Relaxed structures: amorphous As23Sb23Ge14S40

A learned potential made each cell by melting and quenching, and DFT then relaxed it at 0 K.

A cell of the glass, with its volume free (23 As, 14 Ge, 40 S and 23 Sb atoms), relaxed in r2SCAN+rVV10:
100
Lattice="14.0489 0 0 0 14.0489 0 0 0 14.0489" pbc="T T T"
S 7.99 12.168 0.081
Sb 1.102 1.51 0.234
S 8.224 7.924 0.175
S 11.537 13.894 0.17
Ge 5.024 1.266 0.276
Ge 12.46 11.818 0.471
S 1.537 3.911 0.798
S 3.163 0.599 1.305
As 10.698 10.457 1.424
Ge 1.404 10.005 1.634
S 6.683 0.906 1.734
As 13.51 8.471 1.75
As 0.407 12.266 1.852
As 4.266 7.761 2.091
S 5.504 11.799 2.197
As 8.532 4.912 2.308
As 6.126 4.564 2.368
Sb 7.991 11.2 2.378
Sb 8.556 7.581 2.586
Sb 11.851 5.786 2.916
As 0.41 6.494 2.877
S 12.357 3.399 3.147
As 11.879 9.424 3.291
Ge 6.454 2.368 3.417
As 2.799 9.162 3.489
S 9.133 13.027 3.607
Sb 3.221 3.495 3.703
As 6.141 8.137 3.667
Sb 12.91 11.82 4.013
S 2.943 12.9 4.243
Sb 4.585 11.055 4.292
Ge 5.823 5.832 4.418
As 8.627 2.092 4.527
S 4.711 1.841 4.71
S 1.317 2.218 4.694
As 9.15 4.462 4.686
Ge 13.691 3.724 4.954
S 3.766 5.444 5.273
Ge 13.976 6.231 5.272
S 11.745 6.464 5.343
S 0.413 10.56 5.412
S 8.316 10.178 5.504
Ge 8.848 12.321 5.738
S 7.509 5.424 5.887
Sb 1.704 12.505 6.279
S 7.055 13.506 6.489
S 12.262 2.989 6.567
S 10.634 12.966 6.89
Sb 8.165 1.582 7.119
As 0.622 7.503 7.204
S 3.308 10.883 7.296
Sb 9.116 8.72 7.44
S 11.534 9.436 7.428
S 3.991 0.288 7.638
Sb 3.367 7.729 7.579
S 6.228 8.018 7.607
Sb 13.598 1.247 7.659
Sb 5.758 3.254 7.712
As 1.574 2.971 8.043
Sb 11.078 5.161 8.705
Sb 10.931 11.328 8.807
S 3.973 5.713 8.906
As 13.631 6.182 8.921
Sb 5.25 12.653 8.979
S 8.642 10.426 9.128
S 7.276 4.601 9.225
Ge 6.074 6.515 9.195
S 0.3 11.582 9.342
As 2.776 1.188 9.36
Ge 2.403 10.794 9.395
S 12.328 1.37 9.746
S 2.817 8.661 9.863
As 0.822 4.272 10.017
As 4.628 2.662 10.103
S 9.844 6.662 10.22
Ge 12.525 3.524 10.354
As 6.003 0.746 10.724
S 3.572 12.137 10.727
Sb 13.576 8.087 10.842
Sb 8.685 1.533 10.897
S 6.455 7.787 10.975
S 9.41 13.261 11.176
Sb 13.704 12.83 11.362
Ge 11.215 7.376 11.866
As 3.159 6.124 12.032
S 2.013 2.129 12.089
S 11.906 3.266 12.493
As 0.16 6.123 12.529
S 12.845 10.797 12.571
S 5.365 13.842 12.646
Sb 5.61 6.654 12.987
Ge 2.976 3.925 13.102
Sb 9.898 9.429 13.102
S 8.656 1.719 13.325
As 2.25 9.429 13.383
Ge 9.468 13.664 13.402
S 5.115 3.352 13.593
Sb 11.865 5.474 13.616
As 1.942 7.033 13.97
Sb 4.875 9.283 14.002

A cell of the glass, with its volume free (23 As, 14 Ge, 40 S and 23 Sb atoms), relaxed in r2SCAN+rVV10:
100
Lattice="13.9302 0 0 0 13.9302 0 0 0 13.9302" pbc="T T T"
S 3.994 10.875 0.093
As 0.45 6.386 0.228
S 8.294 2.398 0.292
Ge 6.296 1.378 0.604
As 2.656 5.443 0.73
S 7.829 7.42 0.726
As 5.602 6.812 0.816
As 1.008 8.786 0.847
Sb 12.282 9.259 0.793
As 12.655 1.723 0.852
S 0.572 0.405 1.087
S 12.154 11.733 1.108
S 6.605 13.208 1.183
Sb 4.098 12.93 1.407
S 11.128 5.655 2.052
S 5.015 2.352 2.19
S 8.933 10.479 2.191
Ge 13.697 12.694 2.406
Ge 7.791 8.658 2.599
Sb 8.881 5.271 2.841
S 5.607 5.712 2.836
S 1.55 11.433 2.924
S 0.048 4.79 3.078
S 5.749 9.327 3.253
Sb 2.462 5.18 3.428
S 2.672 7.67 3.416
Sb 12.96 8.802 3.845
Sb 13.246 2.005 3.911
Ge 12.417 6.2 3.853
Ge 4.792 7.444 4.008
Ge 5.405 1.08 4.071
As 4.679 12.575 4.085
S 8.635 7.343 4.198
S 12.785 13.462 4.279
S 7.621 1.208 4.352
Sb 9.396 11.573 4.382
As 10.652 1.971 4.835
As 2.2 12.58 4.837
As 9.757 4.25 5.219
S 4.575 2.387 5.742
Sb 10.72 9.279 5.668
Sb 6.955 11.441 5.88
As 0.732 2.664 6.062
As 11.511 5.695 6.109
S 5.16 6.903 6.115
S 1.29 6.165 6.221
Sb 0.26 8.58 6.474
Sb 7.93 0.125 6.558
Sb 2.521 10.484 6.611
S 12.302 10.928 6.733
Ge 12.71 3.718 7.078
As 0.517 0.442 7.158
Sb 7.785 4.602 7.232
As 10.865 2.111 7.27
Ge 5.579 1.194 7.389
S 8.31 6.99 7.444
Sb 3.264 5.98 7.557
S 4.124 13.475 7.739
As 12.072 0.105 7.918
S 9.008 9.954 8.596
S 5.741 8.796 8.712
As 1.202 11.738 8.658
As 1.908 1.727 8.773
S 2.387 7.895 8.928
Sb 12.988 9.985 9.001
S 13.222 4.44 9.144
S 5.587 2.693 9.16
S 9.115 4.317 9.293
S 11.434 7.243 9.322
Ge 9.308 6.568 9.387
S 9.293 13.143 9.81
Ge 10.529 11.189 9.892
Ge 4.481 13.397 10.039
Ge 3.992 9.01 10.067
Ge 7.46 9.334 10.06
Ge 12.348 1.069 10.167
As 0.219 2.71 10.241
As 3.031 11.312 10.278
S 2.412 0.518 10.618
Sb 7.062 1.907 11.059
Sb 2.39 4.459 11.077
Sb 5.01 5.801 11.112
S 8.212 7.46 11.129
S 10.768 2.079 11.434
S 6.554 10.778 11.464
S 12.866 13.25 11.509
As 0.933 6.602 11.711
Sb 12.164 6.777 11.686
S 4.41 8.011 12.038
As 12.819 9.444 12.007
Sb 8.337 12.459 11.979
S 10.048 10.695 12.08
As 1.313 9.293 12.389
S 5.147 1.426 12.607
As 7.863 4.031 12.662
Sb 2.071 11.846 12.767
Sb 11.133 0.194 13.014
As 5.585 4.678 13.445
S 13.602 3.265 13.461
Sb 2.155 3.039 13.605

A cell of the glass, with its volume free (23 As, 14 Ge, 40 S and 23 Sb atoms), relaxed in r2SCAN+rVV10:
100
Lattice="13.8818 0 0 0 13.8818 0 0 0 13.8818" pbc="T T T"
S 8.668 10.984 0.012
S 9.405 5.372 0.087
S 13.437 5.458 1.002
Sb 2.938 6.974 1.039
S 10.988 8.587 1.005
S 8.134 0.601 1.067
Sb 9.8 12.667 1.347
S 2.503 1.474 1.377
Sb 6.689 10.68 1.461
Ge 0.882 13.37 1.833
As 7.551 8.178 1.956
Ge 10.001 5.315 2.233
S 2.983 9.969 2.501
S 5.679 3.194 2.587
As 5.343 7.234 2.554
S 12.841 11.274 2.578
S 13.203 1.068 2.678
S 10.735 3.232 2.658
Sb 0.545 9.309 2.74
Sb 0.627 4.36 2.829
Sb 11.898 7.141 2.784
As 4.873 13.469 3.038
Ge 7.308 0.057 3.094
S 2.19 6.273 3.344
S 8.457 12.028 3.463
S 1.9 12.703 3.904
Ge 8.294 5.719 3.961
Sb 4.174 1.899 4.124
Sb 5.698 5.086 4.134
As 8.25 8.141 4.394
Sb 3.961 8.781 4.415
As 8.034 1.929 4.524
S 10.453 8.466 4.503
As 11.964 11.937 4.54
Ge 12.95 0.351 4.763
Ge 11.288 3.655 4.773
S 13.056 5.05 4.848
S 5.875 10.301 4.764
S 0.622 9.038 5.161
Ge 4.915 12.307 5.218
As 1.42 0.314 5.514
S 9.538 0.572 5.544
S 9.489 4.828 5.729
Ge 13.644 10.941 5.993
As 6.08 1.929 6.089
As 11.418 1.687 6.243
Ge 2.147 4.052 6.49
As 6.422 13.503 6.809
S 8.641 10.541 7.035
As 3.381 11.52 7.047
S 0.33 2.762 7.228
As 1.164 12.53 7.306
Sb 10.643 6.741 7.396
S 12.249 9.944 7.488
Sb 5.788 6.179 7.674
Sb 10.617 11.786 7.745
As 1.466 6.201 7.797
As 3.413 7.63 7.887
S 3.55 3.123 8.162
Ge 8.834 8.598 8.182
As 4.494 13.314 8.369
Sb 8.057 3.104 8.727
S 11.706 4.107 8.73
S 6.709 8.166 8.779
Sb 1.647 1.858 9.111
S 9.504 1.159 9.275
Sb 5.857 11.433 9.685
Sb 9.785 5.206 9.81
As 12.116 7.784 9.844
As 2.442 6.584 9.931
As 0.187 9.275 9.921
As 12.438 2.462 10.102
Sb 4.772 5.071 10.134
Ge 10.088 9.104 10.282
As 10.369 11.499 10.382
S 3.786 10.358 10.516
S 0.562 3.566 10.623
Sb 5.906 2.488 10.713
Sb 13.019 11.631 10.767
Sb 9.15 1.487 11.676
S 6 6.391 11.726
S 3.136 1.688 11.86
As 12.577 6.582 11.937
S 6.051 12.65 11.864
As 11.154 3.295 12.035
S 8.954 8.155 11.958
Ge 4.511 11.109 12.498
Sb 0.321 8.664 12.581
S 10.751 13.665 12.66
S 13.82 0.705 12.822
S 6.482 3.058 12.999
S 12.85 10.679 13.027
Sb 1.356 2.729 13.217
Ge 10.556 7.204 13.209
S 5.462 9.393 13.491
S 2.907 12.194 13.584
As 11.898 1.484 13.673
Ge 5.879 5.213 13.711
Sb 4.207 0.438 13.788
S 3.465 4.896 13.84

A cell of the glass, with its volume free (23 As, 14 Ge, 40 S and 23 Sb atoms), relaxed in r2SCAN+rVV10:
100
Lattice="13.9117 0 0 0 13.9117 0 0 0 13.9117" pbc="T T T"
S 6.328 8.331 0.086
S 9.842 9.287 0.152
Sb 4.076 0.719 0.272
S 12.637 0.668 0.644
As 3.097 9.611 0.61
Sb 7.684 10.321 0.763
Sb 3.979 5.452 0.913
S 1.701 13.573 1.015
S 5.077 12.543 1.153
As 2.172 7.429 1.308
S 11.288 6.482 1.537
Ge 7.247 1.471 1.827
S 1.654 2.948 1.788
Sb 13.308 5.068 1.819
Ge 10.566 2.596 2.312
S 8.413 3.248 2.523
S 2.226 10.648 2.487
As 8.227 13.245 2.532
S 5.55 6.324 2.698
S 5.31 2.058 2.856
Ge 3.944 12.028 3.012
Sb 1.081 0.86 3.084
Sb 11.637 11.777 3.127
As 13.534 8.803 3.228
As 10.362 0.195 3.409
Ge 11.442 7.527 3.536
As 9.534 9.06 3.456
As 12.272 3.596 3.848
As 1.031 6.909 4.006
S 5.542 10.819 4.042
Sb 3.203 8.545 4.326
S 3.075 4.337 4.358
S 8.897 5.486 4.517
Ge 5.165 0.761 4.714
Ge 5.073 5.308 4.688
As 3.01 13.535 4.668
As 13.431 12.508 4.897
Sb 7.047 12.625 4.861
Sb 7.835 7.655 4.961
Ge 13.741 10.094 5.334
Sb 11.24 5.584 5.422
S 10.135 0.565 5.622
Sb 7.091 3.665 5.721
Sb 10.121 10.41 5.656
S 4.677 7.262 6.046
As 0.286 6.381 6.314
As 2.087 9.878 6.374
S 5.14 2.097 6.484
Sb 1.771 4.116 6.455
S 12.111 9.212 6.593
Ge 11.965 13.521 6.665
S 8.78 8.473 7.018
S 13.29 1.41 7.216
S 10.339 2.93 7.772
S 7.165 4.985 7.796
As 1.315 8.047 7.833
S 7.731 13.322 7.942
Ge 3.528 7.002 8.048
Sb 6.203 10.016 8.183
S 3.29 4.789 8.251
As 11.132 11.925 8.419
Sb 5.258 13.377 8.373
S 0.879 12.212 8.463
Ge 0.563 0.432 8.849
S 2.461 1.592 8.843
Sb 8.194 3.037 8.995
S 11.614 6.11 9.211
As 5.415 7.821 9.426
Ge 9.122 12.695 9.597
Sb 11.534 3.681 9.765
S 5.03 11.484 9.877
S 5.696 1.202 10.123
Sb 13.035 11.949 10.369
As 8.314 10.6 10.701
S 13.329 0.472 10.763
Ge 3.604 1.38 10.775
S 9.381 0.614 10.857
As 2.05 9.196 10.855
S 9.414 3.954 11
S 11.93 8.946 11.137
Sb 5.377 4.675 11.163
S 8.465 7.306 11.228
As 1.567 6.76 11.273
As 4.479 8.875 11.439
Sb 10.888 6.694 11.469
S 3.458 3.282 11.976
Ge 10.326 10.23 12.066
S 3.125 13.571 12.07
As 3.821 6.589 12.226
As 7.265 11.891 12.49
S 11.347 12.126 12.673
As 1.052 9.862 13.096
Sb 9.248 13.627 13.122
S 6.433 4.812 13.404
As 0.441 7.455 13.438
S 12.793 3.943 13.519
S 6.773 1.331 13.587
Sb 8.128 6.735 13.596
Sb 0.666 1.815 13.667
Ge 11.093 2.251 13.776

A cell of the glass, with its volume free (23 As, 14 Ge, 40 S and 23 Sb atoms), relaxed in r2SCAN+rVV10:
100
Lattice="13.9002 0 0 0 13.9002 0 0 0 13.9002" pbc="T T T"
Sb 0.96 12.157 0.006
S 13.346 10.189 0.242
As 12.227 2.809 0.272
S 6.186 8.478 0.57
As 0.212 4.421 0.724
S 3.319 2.357 0.831
S 3.189 6.248 0.754
As 13.313 6.7 0.838
S 6.388 4.717 1.043
Ge 5.233 6.606 1.461
Sb 4.737 10.262 1.461
S 12.924 1.148 1.667
Sb 10.85 11.662 1.714
Ge 5.18 2.999 1.926
S 6.857 1.522 2.023
S 6.674 11.652 2.138
Sb 1.784 7.745 2.182
S 9.493 13.655 2.24
S 11.718 6.934 2.434
Ge 2.321 2.411 2.922
Ge 11.075 1.191 3.02
Sb 5.53 13.604 3.143
S 10.249 3.127 3.194
Sb 0.145 4.017 3.338
S 1.936 0.224 3.403
S 5.417 7.126 3.67
As 4.002 8.859 3.675
S 4.24 3.155 3.925
As 8.996 5.913 3.945
S 1.578 5.982 3.954
Sb 8.112 8.424 4.076
Ge 12.331 7.83 4.389
S 0.149 9.233 4.514
S 12.124 0.104 4.69
As 7.071 4.595 4.704
S 10.607 9.315 4.729
As 8.784 12.038 5.199
S 5.452 11.305 5.332
As 6.666 13.275 5.593
Sb 1.169 0.084 5.75
S 12.364 6.341 6.024
S 1.422 2.494 6.087
Ge 10.098 5.928 6.136
Sb 1.883 8.28 6.101
Sb 8.223 2.849 6.396
Sb 10.508 13.693 6.528
As 6.105 5.848 6.633
As 7.255 8.719 6.631
S 1.905 10.749 6.612
As 3.804 4.831 6.651
S 10.412 3.822 6.838
Ge 3.905 11.646 6.926
S 3.465 13.814 6.881
As 4.889 2.73 7.342
Sb 10.876 9.692 7.292
As 8.457 10.822 7.338
S 11.977 11.989 7.427
As 9.029 7.434 7.762
As 0.165 8.037 8.221
Ge 1.103 2.48 8.343
As 6.751 4.105 8.277
S 13.631 4.271 8.514
S 13.59 0.804 8.729
As 4.144 8.034 8.805
Ge 3.429 5.695 8.916
S 4.67 11.175 8.959
Ge 1.022 5.943 9.127
Ge 3.451 2.479 9.348
Sb 5.799 13.391 9.305
As 1.984 8.924 9.629
Sb 9.338 5.512 9.814
S 7.917 1.778 9.957
Sb 11.727 2.298 10.017
S 11.244 7.062 10.004
Sb 1.345 11.542 10.041
Sb 9.761 0.114 10.31
S 13.035 10.447 10.405
S 7.584 9.177 10.542
S 3.82 4.272 10.624
As 3.692 0.437 10.655
Sb 5.28 8.691 11.235
S 0.747 6.011 11.37
Ge 8.113 7.175 11.519
S 6.623 12.58 11.489
As 6.973 2.648 11.803
S 5.986 6.411 11.777
S 10.387 3.966 11.897
As 1.661 8.019 11.92
S 10.38 11.051 11.862
As 13.398 13.313 11.969
Sb 13.707 2.027 12.084
Ge 13.302 9.055 12.16
S 2.468 11.175 12.236
As 11.794 7.032 12.301
Sb 5.496 0.519 12.685
S 9.571 0.296 12.797
Ge 11.346 12.628 13.165
Sb 9.08 2.712 13.53
Sb 8.867 10.443 13.717
Sb 9.548 7.602 13.754

A cell of the glass, with its volume free (23 As, 14 Ge, 40 S and 23 Sb atoms), relaxed in r2SCAN+rVV10:
100
Lattice="14.1301 0 0 0 14.1301 0 0 0 14.1301" pbc="T T T"
S 0.123 2.983 0.029
Ge 6.179 9.226 0.204
Sb 11.889 3.534 0.504
S 8.178 5.767 0.47
Sb 8.784 9.742 0.522
Sb 5.672 5.956 0.699
S 0.901 10.549 0.786
S 9.116 13.495 0.904
As 5.249 0.096 0.998
Sb 13.632 6.911 1.566
S 5.483 8.043 2.018
Sb 4.28 12.002 2.142
S 2.522 2.308 2.198
Ge 7.294 13.482 2.162
S 11.334 6.654 2.334
S 11.817 10.508 2.425
S 6.116 3.155 2.741
S 6.642 11.378 2.67
Ge 4.541 1.562 2.822
Sb 14.058 9.575 2.85
S 2.224 5.833 3.292
As 9.766 3.467 3.709
S 13.653 3.319 3.77
Ge 1.729 3.687 3.775
S 8.79 9.007 3.999
S 8.079 0.12 4.104
Ge 7.685 2.311 4.126
As 1.081 12.864 4.172
Ge 10.827 9.887 4.326
S 4.437 0.251 4.644
Ge 11.392 6.474 4.589
Sb 8.813 5.804 4.683
S 5.454 6.248 5.052
Ge 3.31 5.76 5.258
S 12.22 8.441 5.366
Ge 12.582 4.443 5.47
As 13.331 11.898 5.528
As 1.093 0.69 5.724
S 2.87 3.608 5.712
Sb 7.907 10.634 5.662
As 2.683 11.596 5.678
S 10.219 11.574 5.661
As 10.774 2.793 5.9
S 6.94 2.787 6.158
Sb 4.837 8.357 6.24
S 2.569 7.382 6.604
Sb 5.137 1.163 6.854
As 13.267 13.918 7.018
As 0.787 10.666 7.06
S 6.556 13.295 7.1
S 14.05 4.523 7.156
As 2.645 13.526 7.226
Sb 9.147 4.483 7.299
S 10.851 6.229 7.797
Sb 8.468 8.893 8.036
Sb 6.052 7.337 8.591
As 0.694 12.678 8.555
As 4.267 4.441 8.652
S 13.628 7.725 8.795
Sb 3.932 11.132 8.829
S 9.805 13.66 8.792
S 11.65 10.649 8.855
Sb 12.75 5.408 9.068
As 2.396 2.896 9.402
Sb 6.243 12.721 9.481
Sb 6.393 3.02 9.568
S 10.522 3.014 9.823
Ge 9.94 11.72 9.867
As 7.789 10.546 9.972
As 4.855 9.031 10.277
Sb 2.464 7.735 10.385
Sb 12.208 8.842 10.441
Sb 4.093 1.13 10.48
Sb 10.68 0.716 10.847
As 3.995 5.573 10.836
S 8.696 5.795 10.755
S 0.019 0.435 11.261
As 2.854 11.432 11.296
S 14.016 10.295 11.36
S 8.266 0.9 11.522
Ge 2.083 13.752 11.637
As 2.392 3.884 11.71
Ge 9.772 4.046 11.681
As 6.239 3.858 12.068
S 10.565 12.037 12.056
S 4.804 12.026 12.336
S 9.421 8.641 12.54
Ge 8.088 6.874 12.634
As 5.753 7.498 12.62
As 4.264 2.497 12.779
S 11.399 5.11 12.755
S 2.189 7.762 12.869
As 8.211 2.596 13.016
Sb 8.313 12.141 13.127
Ge 0.451 9.161 13.199
S 11.19 1.483 13.564
Sb 13.804 0.608 13.746
S 12.751 8.025 13.701
S 2.267 0.089 13.788
As 4.176 10.593 13.988
